Relaxed point defects in CdCuNaGeS4 (I-4)

Each is one defect in a periodic cell, named by the atoms that it adds and removes. Nearby atoms may have rearranged, and its site needn't be the most stable one. Unless it was free, the lattice is the bulk crystal's, which may come from another functional.

Na in place of one S atom (Cd6Cu6Ge6Na7S23, charge +1), relaxed in r2SCAN:
48
Lattice="-2.988 8.9639 -4.9182 2.988 8.9639 4.9182 8.9639 -2.988 -4.9182" pbc="T T T"
Na 5.929 2.968 -7.152
Na 5.838 9.103 -6.891
S 4.235 7.076 -6.073
S 7.63 10.946 -6.048
S 7.613 4.954 -5.873
Cu 5.598 5.541 -5.188
Cu 5.947 0.113 -4.948
Cd 8.914 2.942 -4.787
Cd 2.894 8.935 -4.825
Cu 5.951 11.869 -4.757
Na 8.638 6.95 -3.996
S 5.003 9.978 -3.908
S 1.021 7.605 -3.717
S 7.208 13.521 -3.719
S 7.112 1.558 -3.606
S 4.621 4.285 -3.641
S -1.339 10.545 -3.537
Na 3.257 11.879 -3.145
Ge -0.013 3.087 -2.483
Na 2.911 6.068 -2.473
Ge 6.265 8.525 -2.548
Ge -0.077 9.067 -2.464
Ge 5.901 14.878 -2.51
Ge 5.821 2.888 -2.372
S 10.495 7.876 -1.264
S 1.502 10.218 -1.341
S 4.402 13.715 -1.331
S 1.431 16.357 -1.308
S 1.367 4.247 -1.158
Na 9.196 5.552 -1.236
S 4.519 7.784 -1.165
S 7.253 10.107 -1.16
S 4.398 1.711 -1.117
S 7.123 4.002 -0.935
Cd 0.827 12.594 -0.925
Cd 5.841 11.935 -0.155
Cu 2.887 15.012 -0.092
Cd 0.057 0.176 0.011
Cd 5.797 6.005 0.011
Cu 2.959 8.984 0.01
Cu 2.901 3.016 0.085
S 7.853 7.255 0.98
S 4.073 10.636 1.152
S 1.764 13.51 1.235
S 4.032 4.647 1.343
S 1.588 7.591 1.271
Na 6.069 9.028 2.012
Ge 2.894 6.244 2.462

Na in place of one S atom (Cd6Cu6Ge6Na7S23, charge -1), relaxed in r2SCAN:
48
Lattice="-2.988 8.9639 -4.9182 2.988 8.9639 4.9182 8.9639 -2.988 -4.9182" pbc="T T T"
S 7.503 4.691 -6.358
S 4.513 7.325 -6.308
S 7.336 10.677 -6.095
Na 7.461 7.93 -5.668
Cu 5.649 5.548 -5.431
Cd 3.064 9.194 -4.971
Cu 5.766 11.901 -4.952
Cu 0.111 5.969 -4.938
Cd 8.917 3.203 -4.83
Cd -2.797 8.924 -4.845
S 6.958 1.807 -3.92
S 1.304 7.607 -3.896
S 7.106 13.598 -3.936
S 4.576 4.494 -3.779
S -1.061 10.37 -3.705
S 4.535 10.588 -3.539
Na 8.915 0.201 -3.202
Cd 8.972 8.262 -3.228
Na 8.917 11.812 -2.887
Ge 5.902 8.787 -2.781
Ge 6.039 15.022 -2.582
Ge 5.816 3.1 -2.547
Ge 0.145 8.907 -2.513
Ge 0.2 3.14 -2.38
Na 3.008 6.191 -2.342
Na 2.77 11.997 -1.849
Na 9.244 5.819 -1.571
S 7.316 10.165 -1.442
S 4.459 1.815 -1.337
S 4.703 13.851 -1.255
S 7.164 4.229 -1.207
S 1.36 16.006 -1.137
S 1.493 4.37 -1.035
S 4.566 7.909 -1.009
S 1.183 10.028 -0.959
S 10.864 7.988 -0.884
Cu 8.848 9.02 -0.195
Cd 5.97 11.857 -0.175
Cu 3.065 3.034 0.032
Cd 5.795 6.002 0.049
Cu 2.919 8.998 0.143
S 7.799 7.395 1.049
S 1.992 13.295 1.13
S 4.233 10.598 1.265
S 4.159 4.531 1.37
S 1.73 7.445 1.41
Na 5.931 8.825 2.391
Ge 2.831 5.868 2.576

Na in place of one S atom (Cd6Cu6Ge6Na7S23, charge +2, atomic moments summing to 0.7 μB), relaxed in r2SCAN:
48
Lattice="-2.988 8.9639 -4.9182 2.988 8.9639 4.9182 8.9639 -2.988 -4.9182" pbc="T T T"
Na 5.96 2.985 -7.118
Na 5.862 9.079 -6.996
S 4.244 7.09 -6.096
S 7.618 10.927 -6.079
S 7.641 5 -5.843
Cu 5.606 5.561 -5.211
Cu 5.975 0.105 -4.937
Cd 2.846 8.9 -4.876
Cd 8.917 2.947 -4.832
Cu 5.973 11.854 -4.763
Na 8.751 6.998 -3.999
S 4.986 9.98 -3.94
S 1.019 7.577 -3.71
S 7.215 13.505 -3.701
S 7.123 1.57 -3.632
S 4.654 4.309 -3.648
S -1.316 10.526 -3.564
Na 3.233 11.896 -3.18
Ge -0.025 3.078 -2.484
Na 2.893 6.029 -2.499
Ge -0.064 9.062 -2.474
Ge 5.904 14.874 -2.511
Ge 5.835 2.885 -2.382
Ge 6.051 8.714 -2.39
S 1.541 10.236 -1.396
S 10.474 7.852 -1.286
S 4.393 13.713 -1.345
S 1.419 16.338 -1.291
S 1.359 4.228 -1.167
Na 9.23 5.494 -1.249
S 4.407 1.719 -1.129
S 4.455 7.749 -1.097
S 7.25 10.118 -1.092
Cd 0.845 12.608 -0.951
S 7.138 3.987 -0.939
Cd 5.823 12.012 -0.081
Cu 2.883 14.992 -0.085
Cd 0.052 0.16 0.022
Cu 2.915 9.018 0.034
Cu 2.902 3.014 0.066
Cd 5.833 5.976 0.069
S 7.853 7.258 0.986
S 1.606 7.572 1.244
S 4.093 10.627 1.171
S 1.746 13.49 1.236
S 4.024 4.642 1.325
Na 6.059 8.997 2.083
Ge 2.901 6.236 2.459

Na in place of one Ge atom (Cd6Cu6Ge5Na7S24, charge -3), relaxed in r2SCAN:
48
Lattice="-2.988 8.9639 -4.9182 2.988 8.9639 4.9182 8.9639 -2.988 -4.9182" pbc="T T T"
S 7.601 4.562 -6.325
Na 6.046 8.947 -6.323
S 4.273 6.985 -5.973
S 7.779 10.925 -5.83
Cd 2.858 9.078 -5.103
Cu 6.185 5.824 -5.049
Cu 5.883 12.024 -4.976
Cd 3.037 3.048 -4.92
Cd 8.948 2.98 -4.798
Cu 6.162 0.17 -4.692
S 7.409 7.425 -4.057
S 4.7 10.313 -4.1
S 1.147 7.588 -3.912
S 7.209 13.516 -3.773
S 4.879 4.453 -3.739
S -1.288 10.425 -3.581
S 7.368 1.557 -3.353
Na 3.109 11.818 -2.684
Na 3.064 6.146 -2.589
Ge 0.015 3.111 -2.455
Ge 0.003 8.914 -2.539
Na 8.775 11.742 -2.484
Ge 5.992 14.866 -2.484
Ge 5.936 3.014 -2.422
Na 6 8.852 -2.443
Na 8.826 6.221 -2.184
S 4.329 1.816 -1.406
S 1.53 10.025 -1.371
S 1.54 16.302 -1.41
S 4.518 13.67 -1.291
S 1.45 4.315 -1.227
S 7.255 4.275 -1.151
S 10.644 7.923 -1.092
S 4.374 7.646 -0.87
S 7.46 10.206 -0.812
Cd 0.21 11.811 -0.074
Cu 2.946 14.95 -0.136
Cd 0.07 0.014 -0.028
Cu 2.886 2.975 0.03
Cd 5.808 5.951 0.08
Cu 2.814 8.869 0.183
S 7.937 7.253 1.044
S 4.004 10.684 1.085
S 1.792 13.428 1.16
S 4.081 4.477 1.34
S 1.592 7.432 1.473
Na 6.015 9.018 1.568
Ge 2.998 6.033 2.519

Na in place of one Ge atom (Cd6Cu6Ge5Na7S24, charge -2, atomic moments summing to 0.8 μB), relaxed in r2SCAN:
48
Lattice="-2.988 8.9639 -4.9182 2.988 8.9639 4.9182 8.9639 -2.988 -4.9182" pbc="T T T"
Na 6.06 8.916 -6.411
S 7.608 4.583 -6.298
S 4.27 6.979 -5.977
S 7.77 10.904 -5.842
Cd 2.836 9.05 -5.124
Cu 6.183 5.823 -5.035
Cu 5.889 12.057 -4.997
Cd 3.016 3.059 -4.901
Cd 8.964 2.969 -4.812
Cu 6.153 0.172 -4.715
S 4.718 10.319 -4.185
S 7.402 7.425 -4.069
S 1.15 7.58 -3.889
S 7.224 13.527 -3.78
S 4.882 4.447 -3.723
S -1.28 10.428 -3.574
S 7.361 1.557 -3.374
Na 3.124 11.808 -2.707
Na 3.06 6.138 -2.559
Ge 0.011 3.115 -2.452
Ge 0.008 8.921 -2.535
Na 6 8.89 -2.464
Na 8.79 11.756 -2.466
Ge 5.983 14.861 -2.485
Ge 5.928 2.989 -2.42
Na 8.81 6.208 -2.176
S 4.324 1.809 -1.398
S 1.535 10.036 -1.365
S 1.548 16.299 -1.4
S 4.515 13.664 -1.296
S 1.453 4.301 -1.225
S 7.221 4.269 -1.119
S 10.64 7.915 -1.096
S 4.389 7.672 -0.867
S 7.456 10.222 -0.799
Cd 0.226 11.818 -0.057
Cu 2.954 14.944 -0.129
Cd 0.095 0.028 -0.043
Cu 2.891 2.972 0.035
Cd 5.784 5.964 0.134
Cu 2.8 8.861 0.166
S 7.933 7.252 1.045
S 4.004 10.684 1.094
S 1.792 13.438 1.171
S 4.073 4.472 1.358
S 1.598 7.422 1.468
Na 6.011 9.016 1.591
Ge 3.005 6.038 2.532

Cu in place of one S atom (Cd6Cu7Ge6Na6S23, charge +3), loosely relaxed in r2SCAN:
48
Lattice="-2.988 8.9639 -4.9182 2.988 8.9639 4.9182 8.9639 -2.988 -4.9182" pbc="T T T"
Na 6.109 9.061 -7.811
Na 6.088 3.058 -7.071
S 4.525 7.25 -6.3
S 7.592 10.759 -6.236
S 7.707 5.006 -5.817
Cu 5.702 5.726 -5.158
Cd 2.651 8.83 -5.088
Cu 6.089 11.992 -4.978
Cu 0.013 5.981 -4.863
Cu 6.08 -0.128 -4.834
Cd 2.976 3.079 -4.729
Cu 5.145 8.105 -4.349
S 5.014 10.249 -3.891
S 7.099 1.658 -3.837
S -1.128 10.235 -3.843
S 4.747 4.5 -3.563
S 1.215 7.45 -3.559
S 7.233 13.446 -3.632
Na 8.81 6.048 -3.01
Na 3.155 11.936 -2.754
Ge 6.043 3.023 -2.453
Ge 5.972 14.827 -2.452
Ge 0.034 9 -2.446
Na 2.919 5.891 -2.06
Ge 5.845 9.223 -2.111
S 7.51 4.223 -1.263
S 10.404 7.643 -1.312
S 1.538 10.217 -1.301
S 4.6 1.866 -1.201
S 1.436 16.122 -1.186
S 4.615 7.78 -1.078
S 4.574 13.726 -1.145
S 1.288 4.021 -1.034
S 7.431 10.142 -0.996
Cd 0.49 12.311 -0.463
Cd 11.876 5.928 -0.079
Cu 3.029 2.968 0.048
Cd 0.036 5.957 0.008
Cu 2.986 8.988 0.027
Cd 6.121 5.916 0.091
S 1.855 7.376 1.113
S 4.21 4.59 1.154
S 4.143 10.588 1.202
S 7.82 7.363 1.307
S 1.8 13.444 1.321
Ge 3.056 6.03 2.409
Na 5.934 9.012 2.45
Ge 2.909 11.903 2.501

Cu in place of one S atom (Cd6Cu7Ge6Na6S23, charge -1), loosely relaxed in r2SCAN:
48
Lattice="-2.988 8.9639 -4.9182 2.988 8.9639 4.9182 8.9639 -2.988 -4.9182" pbc="T T T"
Ge 3.2 6.089 -7.224
Na 6.087 9.066 -7.207
S 7.579 4.604 -6.223
S 7.617 10.902 -5.887
S 4.525 7.324 -5.689
Cu 5.812 5.445 -5.217
Cu 6.012 -0.015 -4.934
Cd 8.836 8.564 -4.889
Cu 5.91 12.068 -4.83
Cu 6.524 7.701 -4.525
Cd 2.981 9.247 -4.485
S 1.147 7.571 -3.805
S 7.193 1.55 -3.659
S 4.705 4.239 -3.689
S -1.221 10.385 -3.695
S 7.242 13.642 -3.67
S 4.705 10.717 -3.406
Na 8.983 11.73 -2.855
Na 8.716 6.212 -2.822
Ge 5.914 8.865 -2.618
Na 3.03 6.048 -2.482
Ge -0.006 8.935 -2.49
Na 3.113 0.025 -2.407
Ge 6.018 2.984 -2.404
Na 2.864 12.269 -1.992
S 1.572 10.006 -1.39
S 10.545 7.768 -1.309
S 7.462 10.038 -1.334
S 1.408 4.161 -1.249
S 7.415 4.302 -1.25
S 1.432 16.187 -1.226
S 4.62 1.851 -1.092
S 4.623 7.749 -1.041
S 4.812 13.863 -1.025
Cd 6.014 11.737 -0.172
Cu 2.967 3.016 0.041
Cd 0.031 5.895 0.035
Cu 2.949 8.85 0.026
Cu 2.978 14.932 -0.049
Cd 6.025 5.998 0.137
S 1.893 13.156 0.91
S 4.225 10.449 1.174
S 4.12 4.618 1.262
S 1.692 7.401 1.264
S 7.92 7.405 1.301
Ge 3.036 11.914 2.353
Ge 2.926 6.032 2.531
Cd 2.995 9.02 4.848

Cu in place of one S atom (Cd6Cu7Ge6Na6S23, charge +2, atomic moments summing to 0.7 μB), loosely relaxed in r2SCAN:
48
Lattice="-2.988 8.9639 -4.9182 2.988 8.9639 4.9182 8.9639 -2.988 -4.9182" pbc="T T T"
Na 6.092 9.07 -7.781
Na 6.061 3.036 -7.103
S 4.516 7.281 -6.305
S 7.551 10.777 -6.175
S 7.689 4.961 -5.862
Cu 5.71 5.719 -5.179
Cd 2.982 2.979 -4.861
Cu 0.033 6.026 -4.871
Cd 2.846 8.971 -4.927
Cu 5.977 11.959 -4.924
Cu 5.495 8.096 -4.461
S 7.091 1.653 -3.809
S 4.926 10.211 -3.844
S -1.146 10.257 -3.822
S 7.21 13.443 -3.658
S 4.702 4.45 -3.627
S 1.242 7.516 -3.596
Na 8.7 6.126 -2.974
Na 3.188 11.924 -2.652
Ge 6 3.03 -2.457
Ge 5.985 14.853 -2.469
Ge 0.026 8.999 -2.448
Ge 6.082 8.791 -2.305
Na 2.974 5.97 -2.118
S 7.451 4.239 -1.258
S 10.425 7.696 -1.298
S 4.584 1.839 -1.211
S 1.491 10.214 -1.243
S 1.42 16.139 -1.183
S 1.33 4.075 -1.062
S 7.388 10.127 -1.13
S 4.596 13.763 -1.137
S 4.611 7.809 -0.944
Cd 0.447 12.319 -0.424
Cd 11.86 5.947 -0.071
Cu 3.032 2.969 0.045
Cd 0.025 5.95 0.04
Cu 8.979 8.911 0.009
Cd 6.038 5.917 0.098
Cu 2.946 8.999 0.09
S 4.186 4.551 1.248
S 7.839 7.34 1.236
S 1.789 7.395 1.193
S 4.151 10.589 1.221
S 1.831 13.472 1.305
Ge 3.017 6.027 2.447
Na 5.984 8.966 2.401
Ge 2.935 11.935 2.501

Cu in place of one S atom (Cd6Cu7Ge6Na6S23, charge -2, atomic moments summing to 0.7 μB), loosely relaxed in r2SCAN:
48
Lattice="-2.988 8.9639 -4.9182 2.988 8.9639 4.9182 8.9639 -2.988 -4.9182" pbc="T T T"
Ge 3.276 6.335 -7.43
Na 5.932 8.862 -7.025
S 7.569 4.583 -6.2
S 7.629 10.748 -5.951
Cu 5.926 5.45 -5.054
S 4.732 7.369 -5.09
Cu 5.955 11.971 -4.886
Cd 8.968 8.584 -4.68
Cd 3.041 9.235 -4.356
Cu 6.699 7.717 -4.229
S 1.07 7.64 -3.837
S 7.186 13.613 -3.833
S 4.745 4.14 -3.654
S -1.298 10.397 -3.668
S 7.234 1.435 -3.635
S 4.757 10.757 -3.338
Na 3.091 6.102 -2.853
Na 8.937 11.819 -2.923
Na 8.76 6.178 -2.494
Ge -0.061 8.955 -2.474
Ge 6.028 9.024 -2.48
Ge 6.008 2.839 -2.397
Na 2.873 12.321 -2.027
S 1.507 10.056 -1.366
S 1.5 4.216 -1.328
S 10.607 7.845 -1.271
S 1.418 16.154 -1.297
S 7.358 4.163 -1.234
S 4.52 7.812 -1.189
S 7.477 10.255 -1.224
S 4.823 13.975 -1.174
S 4.617 1.707 -1.07
Cd 5.901 11.922 -0.198
Cd 5.844 5.948 -0.068
Cu 3.029 14.952 -0.144
Cu 2.934 2.931 -0.009
Cd 0.034 5.838 0.037
Cu 2.903 8.855 0.022
Cu 8.941 8.962 -0.049
S 7.708 7.309 0.934
S 1.924 13.236 0.95
S 4.205 10.475 1.138
S 4.076 4.569 1.199
S 1.661 7.388 1.281
Na 6.12 8.923 2.361
Ge 3.075 11.951 2.357
Ge 2.904 5.965 2.502
Cd 2.98 8.964 4.834

Cu in place of one Ge atom (Cd6Cu7Ge5Na6S24, charge -3), relaxed in r2SCAN:
48
Lattice="-2.988 8.9639 -4.9182 2.988 8.9639 4.9182 8.9639 -2.988 -4.9182" pbc="T T T"
Na 6.023 8.948 -6.444
S 7.584 4.647 -6.246
S 4.263 7.003 -5.94
S 7.745 10.914 -5.871
Cu 6.175 5.9 -4.949
Cd 2.953 9.101 -4.937
Cu 5.892 11.955 -4.89
Cu 6.062 0.176 -4.802
Cd 8.967 2.969 -4.838
S 1.127 7.618 -3.872
S 4.828 10.249 -3.866
S 4.881 4.351 -3.791
S 7.226 7.544 -3.837
S 7.208 13.532 -3.748
S -1.292 10.45 -3.583
S 7.329 1.526 -3.45
Na 3.115 6.124 -2.7
Na 3.09 11.843 -2.671
Ge 0.038 3.084 -2.479
Ge -0.009 8.951 -2.505
Ge 5.976 14.892 -2.473
Ge 5.956 2.975 -2.428
Cu 5.996 8.856 -2.435
Na 8.799 11.77 -2.445
Na 8.802 6.176 -2.186
S 1.52 16.298 -1.37
S 4.404 1.783 -1.327
S 1.473 4.304 -1.259
S 1.468 10.084 -1.297
S 4.519 13.689 -1.266
S 7.265 4.195 -1.106
S 4.497 7.751 -1.122
S 10.638 7.911 -1.129
S 7.346 10.073 -1.031
Cd 6.026 11.92 -0.113
Cu 2.945 14.949 -0.104
Cd 0.052 0.032 -0.017
Cu 2.911 2.984 0.023
Cd 5.806 6.019 -0.04
Cu 2.91 8.825 0.056
Cd 0.089 11.804 0.06
S 7.917 7.266 1.03
S 4.039 10.649 1.067
S 1.791 13.414 1.172
S 4.107 4.542 1.276
S 1.654 7.431 1.382
Na 6.042 9.021 1.74
Ge 3 6.037 2.507

Cu in place of one Ge atom (Cd6Cu7Ge5Na6S24, charge -2, atomic moments summing to 0.8 μB), relaxed in r2SCAN:
48
Lattice="-2.988 8.9639 -4.9182 2.988 8.9639 4.9182 8.9639 -2.988 -4.9182" pbc="T T T"
Na 6.005 8.94 -6.621
S 7.611 4.725 -6.136
S 4.264 7 -5.984
S 7.721 10.891 -5.963
Cd 2.898 9.011 -4.983
Cu 6.137 5.993 -4.913
Cd -2.937 8.955 -4.93
Cu 5.887 11.93 -4.91
Cu 6.085 0.129 -4.813
Cd 8.991 2.97 -4.81
S 4.817 10.183 -3.956
S 7.226 7.643 -3.854
S 4.871 4.343 -3.79
S 1.12 7.586 -3.809
S 7.217 13.468 -3.723
S -1.285 10.429 -3.597
S 7.308 1.532 -3.476
Na 3.095 11.855 -2.764
Na 3.082 6.077 -2.62
Ge 0.021 3.074 -2.456
Cu 5.962 8.915 -2.47
Ge -0.001 8.972 -2.479
Ge 5.973 14.837 -2.475
Ge 5.952 2.967 -2.421
Na 8.872 11.83 -2.297
Na 8.801 6.163 -2.238
S 1.529 16.265 -1.351
S 4.416 1.776 -1.302
S 1.473 10.148 -1.303
S 4.519 13.647 -1.259
S 1.452 4.278 -1.228
S 7.262 4.192 -1.097
S 4.476 7.814 -1.135
S 10.634 7.863 -1.127
S 7.369 10.03 -1.032
Cd 6.018 11.884 -0.083
Cu 2.961 14.927 -0.084
Cu 2.914 2.973 0.034
Cd 5.827 6.077 -0.04
Cd 0.11 11.897 0.006
Cu 2.894 8.9 0.051
S 7.919 7.241 1.048
S 4.061 10.645 1.114
S 4.12 4.585 1.214
S 1.783 13.432 1.217
S 1.679 7.459 1.365
Na 6.049 9 1.829
Ge 3.013 6.05 2.478

Cd in place of one S atom (Cd7Cu6Ge6Na6S23, charge +2), relaxed in r2SCAN:
48
Lattice="-2.988 8.9639 -4.9182 2.988 8.9639 4.9182 8.9639 -2.988 -4.9182" pbc="T T T"
Na 5.843 9.081 -7.398
Na 6.012 3.066 -7.232
S 4.308 7.161 -6.201
S 7.576 10.811 -6.142
S 7.645 5.034 -5.785
Cu 5.498 5.505 -5.301
Cu 0.033 6.005 -4.926
Cd 2.895 8.909 -4.892
Cd -2.867 9.038 -4.865
Cu 5.939 11.944 -4.927
Cd 9.015 2.956 -4.755
Cd 7.268 6.987 -3.986
S 4.914 10.154 -3.926
S 7.048 1.65 -3.807
S 7.179 13.536 -3.785
S 4.587 4.338 -3.66
S 1.09 7.606 -3.631
S -1.212 10.489 -3.603
Na 3.139 11.886 -2.822
Ge 5.911 14.905 -2.554
Ge 5.873 2.944 -2.454
Ge 6.061 8.848 -2.514
Ge 0.056 3.046 -2.407
Na 2.914 6.053 -2.376
Ge 0.014 9.111 -2.404
Na 9.372 5.6 -1.57
S 7.368 10.144 -1.273
S 4.498 13.743 -1.285
S 4.507 1.755 -1.16
S 7.245 4.139 -1.169
S 4.57 7.825 -1.195
S 1.502 10.24 -1.186
S 1.43 16.188 -1.187
S 1.432 4.223 -1.117
S 10.627 7.859 -1.122
Cd 0.441 12.332 -0.335
Cu 8.919 8.973 -0.073
Cd 5.873 11.912 -0.12
Cd 5.882 5.989 0.001
Cu 3.01 8.989 0.05
Cu 2.998 3.006 0.051
S 7.789 7.331 1.047
S 4.154 4.609 1.244
S 4.162 10.598 1.214
S 1.767 7.484 1.25
S 1.869 13.505 1.326
Na 6.008 8.942 2.312
Ge 3.006 6.068 2.456

Cd in place of one S atom (Cd7Cu6Ge6Na6S23, charge -2), loosely relaxed in r2SCAN:
48
Lattice="-2.988 8.9639 -4.9182 2.988 8.9639 4.9182 8.9639 -2.988 -4.9182" pbc="T T T"
Ge 3.054 6.459 -7.457
Na 6.017 8.964 -6.973
S 7.637 4.514 -6.275
S 7.711 10.832 -5.89
S 4.865 7.161 -5.295
Cu 5.932 5.211 -5.111
Cu 5.922 0.117 -4.942
Cd 9.006 2.892 -4.808
Cu 6.001 11.999 -4.844
Cd 3.158 8.987 -4.54
Cd 7.129 7.43 -4.146
S 1.113 7.579 -3.877
S 7.133 13.771 -3.875
S 7.228 1.451 -3.568
S 4.708 4.11 -3.613
S -1.268 10.408 -3.604
S 4.898 10.488 -3.523
Na 8.751 11.839 -2.933
Na 3.082 6.079 -2.776
Na 3.01 12.195 -2.786
Ge 0.086 3.102 -2.489
Ge 0.017 8.935 -2.512
Ge 5.931 2.779 -2.335
Ge 6.037 8.896 -2.291
Na 8.989 5.96 -1.563
S 1.644 10.095 -1.541
S 4.601 13.879 -1.405
S 1.537 4.272 -1.258
S 1.456 16.246 -1.342
S 4.314 7.871 -1.131
S 10.672 7.99 -1.134
S 7.367 10.347 -1.126
S 4.558 1.591 -1.05
S 7.183 4.06 -1.034
Cd 5.763 12.034 -0.197
Cu 3.021 14.956 -0.193
Cd 0.072 0.057 -0.05
Cd 5.653 5.994 -0.141
Cu 2.934 2.885 0.003
Cu 2.76 8.97 0.128
Cd 0.346 11.67 0.052
S 7.613 7.302 0.675
S 1.912 13.399 1.089
S 3.942 4.65 1.167
S 4.123 10.568 1.175
S 1.543 7.513 1.417
Na 6.108 8.965 2.131
Ge 2.887 6.083 2.519

Cd in place of one S atom (Cd7Cu6Ge6Na6S23, charge +1, atomic moments summing to 0.6 μB), relaxed in r2SCAN:
48
Lattice="-2.988 8.9639 -4.9182 2.988 8.9639 4.9182 8.9639 -2.988 -4.9182" pbc="T T T"
Na 5.989 3.008 -7.284
Na 5.91 9.092 -7.297
S 4.337 7.159 -6.16
S 7.623 10.825 -6.083
S 7.657 4.94 -5.9
Cu 5.598 5.537 -5.268
Cd -2.87 9.038 -4.892
Cd 2.919 8.952 -4.859
Cu 5.958 11.921 -4.909
Cd 9.005 2.973 -4.766
Cd 7.412 7.21 -4.154
S 4.905 10.168 -3.858
S 7.191 13.546 -3.795
S 7.089 1.631 -3.736
S 4.625 4.329 -3.676
S 1.113 7.573 -3.696
S -1.214 10.461 -3.601
Na 3.143 11.986 -2.916
Ge 6.007 8.757 -2.46
Ge 5.951 14.909 -2.533
Ge 5.873 2.941 -2.43
Ge 0.039 3.07 -2.416
Na 2.949 6.055 -2.403
Ge 0.053 9.068 -2.439
Na 9.249 5.685 -1.587
S 1.626 10.23 -1.387
S 4.524 13.737 -1.291
S 4.482 1.746 -1.168
S 7.332 10.129 -1.248
S 1.452 16.208 -1.222
S 7.215 4.102 -1.082
S 1.427 4.245 -1.133
S 4.492 7.827 -1.08
S 10.624 7.886 -1.107
Cd 0.316 12.084 -0.175
Cd 5.869 11.892 -0.108
Cu 2.97 2.993 0.049
Cd 5.866 6.012 0.022
Cu 8.916 9.02 -0.045
Cu 3.012 14.958 -0.045
Cu 2.9 9.016 0.066
S 7.819 7.326 1.058
S 4.103 4.634 1.216
S 4.132 10.597 1.225
S 1.712 7.502 1.309
S 1.862 13.47 1.256
Na 6.01 8.955 2.259
Ge 2.986 6.076 2.478

Cd in place of one S atom (Cd7Cu6Ge6Na6S23, charge -1, atomic moments summing to 0.6 μB), loosely relaxed in r2SCAN:
48
Lattice="-2.988 8.9639 -4.9182 2.988 8.9639 4.9182 8.9639 -2.988 -4.9182" pbc="T T T"
Ge 3.022 6.105 -7.417
Na 6.066 9.042 -7.191
S 7.626 4.568 -6.302
S 4.591 7.103 -5.918
S 7.689 10.836 -5.938
Cu 5.854 5.346 -5.234
Cu 5.936 0.157 -4.908
Cu 5.964 11.926 -4.867
Cd 8.986 2.975 -4.818
Cd 3.114 8.955 -4.758
Cd 7.069 7.433 -4.292
S 1.186 7.537 -3.851
S 7.153 13.658 -3.868
S -1.202 10.385 -3.652
S 7.189 1.587 -3.596
S 4.703 4.3 -3.635
S 4.899 10.318 -3.636
Na 8.808 11.803 -2.82
Na 3.046 12.058 -2.84
Na 3.023 6.1 -2.45
Ge 0.061 8.93 -2.529
Ge 5.919 2.926 -2.363
Ge 0.049 3.1 -2.439
Ge 6.028 8.785 -2.292
Na 8.977 5.995 -1.709
S 1.651 10.093 -1.507
S 4.556 13.753 -1.333
S 1.457 16.237 -1.294
S 1.474 4.264 -1.176
S 4.556 1.706 -1.099
S 10.635 7.972 -1.086
S 7.34 10.271 -1.134
S 7.218 4.122 -1.015
S 4.415 7.865 -0.957
Cd 5.834 11.972 -0.056
Cu 3.008 14.951 -0.144
Cd 0.074 0.068 -0.037
Cu 2.966 2.954 0.036
Cd 5.804 6.033 0.045
Cd 0.292 11.746 -0.036
Cu 2.78 9 0.147
S 7.772 7.374 0.962
S 1.9 13.387 1.113
S 4.01 4.66 1.21
S 4.113 10.576 1.248
S 1.578 7.525 1.408
Na 6.062 9.001 2.235
Ge 2.907 6.094 2.519

Cd in place of one Na atom (Cd7Cu6Ge6Na5S24, charge +1), relaxed in r2SCAN:
48
Lattice="-2.988 8.9639 -4.9182 2.988 8.9639 4.9182 8.9639 -2.988 -4.9182" pbc="T T T"
Ge 3.028 6.02 -7.401
Cd 5.979 8.963 -7.382
S 7.547 4.814 -6.119
S 4.454 7.263 -6.112
S 7.488 10.693 -6.118
Cd 3.026 2.931 -4.889
Cu 5.975 5.984 -4.896
Cu 5.988 11.931 -4.862
Cd 8.961 8.937 -4.848
Cd 2.99 9.049 -4.843
S 4.877 4.315 -3.774
S 1.09 7.674 -3.81
S 7.244 1.525 -3.717
S 7.145 7.564 -3.701
S -1.269 10.437 -3.735
S 7.182 13.56 -3.728
S 4.774 10.403 -3.63
Na 2.98 5.997 -2.687
Na 8.952 5.941 -2.464
Na 8.979 11.959 -2.484
Ge 6.017 2.963 -2.428
Ge -0.029 9.014 -2.44
Ge 5.969 8.954 -2.421
Na 3.04 12.062 -2.258
S 1.441 4.196 -1.289
S 4.568 1.776 -1.233
S 4.549 7.736 -1.205
S 10.554 7.791 -1.242
S 7.404 10.137 -1.196
S 1.385 10.17 -1.186
S 1.31 16.055 -1.176
S 7.387 4.144 -1.148
S 4.723 13.863 -1.058
Cd 0.018 5.966 -0.107
Cu 2.983 2.985 -0.049
Cd 5.948 5.952 -0.001
Cu 2.962 8.931 -0.017
Cu 8.976 8.945 -0.019
Cu 2.977 14.945 -0.017
S 4.171 4.517 1.207
S 1.774 7.334 1.159
S 7.781 7.37 1.171
S 4.166 10.522 1.15
S 1.815 13.347 1.152
Ge 2.947 5.924 2.406
Ge 3.008 11.946 2.411
Na 5.937 8.891 2.48
Cd 2.955 8.967 4.84

Cd in place of one Ge atom (Cd7Cu6Ge5Na6S24, charge -2), loosely relaxed in r2SCAN:
48
Lattice="-2.988 8.9639 -4.9182 2.988 8.9639 4.9182 8.9639 -2.988 -4.9182" pbc="T T T"
Na 6.061 8.963 -6.812
S 7.572 4.619 -6.308
S 4.328 7.083 -6.021
S 7.702 10.865 -5.86
Cu 6.108 5.858 -5.063
Cd 2.941 9.085 -5.017
Cu 5.903 12.002 -4.953
Cd 3.052 2.971 -4.945
Cd 8.946 2.987 -4.868
Cu 6.087 0.097 -4.758
S 7.337 7.39 -3.941
S 1.15 7.62 -3.891
S 4.648 10.45 -3.896
S 4.861 4.4 -3.779
S 7.17 13.586 -3.796
S -1.242 10.437 -3.63
S 7.312 1.566 -3.481
Na 3.017 6.055 -2.676
Na 8.842 11.835 -2.64
Ge 0.044 3.059 -2.467
Ge -0.001 8.934 -2.522
Ge 5.989 14.927 -2.472
Ge 5.959 3.015 -2.446
Cd 5.964 8.875 -2.444
Na 3.009 11.904 -2.437
Na 8.893 6.138 -2.192
S 4.424 1.829 -1.327
S 1.457 10.035 -1.266
S 1.479 16.232 -1.304
S 7.286 4.247 -1.167
S 1.454 4.285 -1.243
S 4.586 13.72 -1.221
S 10.648 7.891 -1.116
S 4.369 7.595 -0.987
S 7.528 10.236 -1.009
Cu 2.974 14.93 -0.086
Cd 0.065 0.034 -0.006
Cu 2.937 3.008 0.015
Cd 0.111 11.816 0.005
Cd 5.851 5.95 0.064
Cu 2.87 8.853 0.146
S 7.858 7.32 1.1
S 4.085 10.613 1.106
S 1.827 13.365 1.14
S 4.106 4.514 1.325
S 1.637 7.395 1.408
Na 5.994 8.985 2.034
Ge 2.973 6.003 2.53
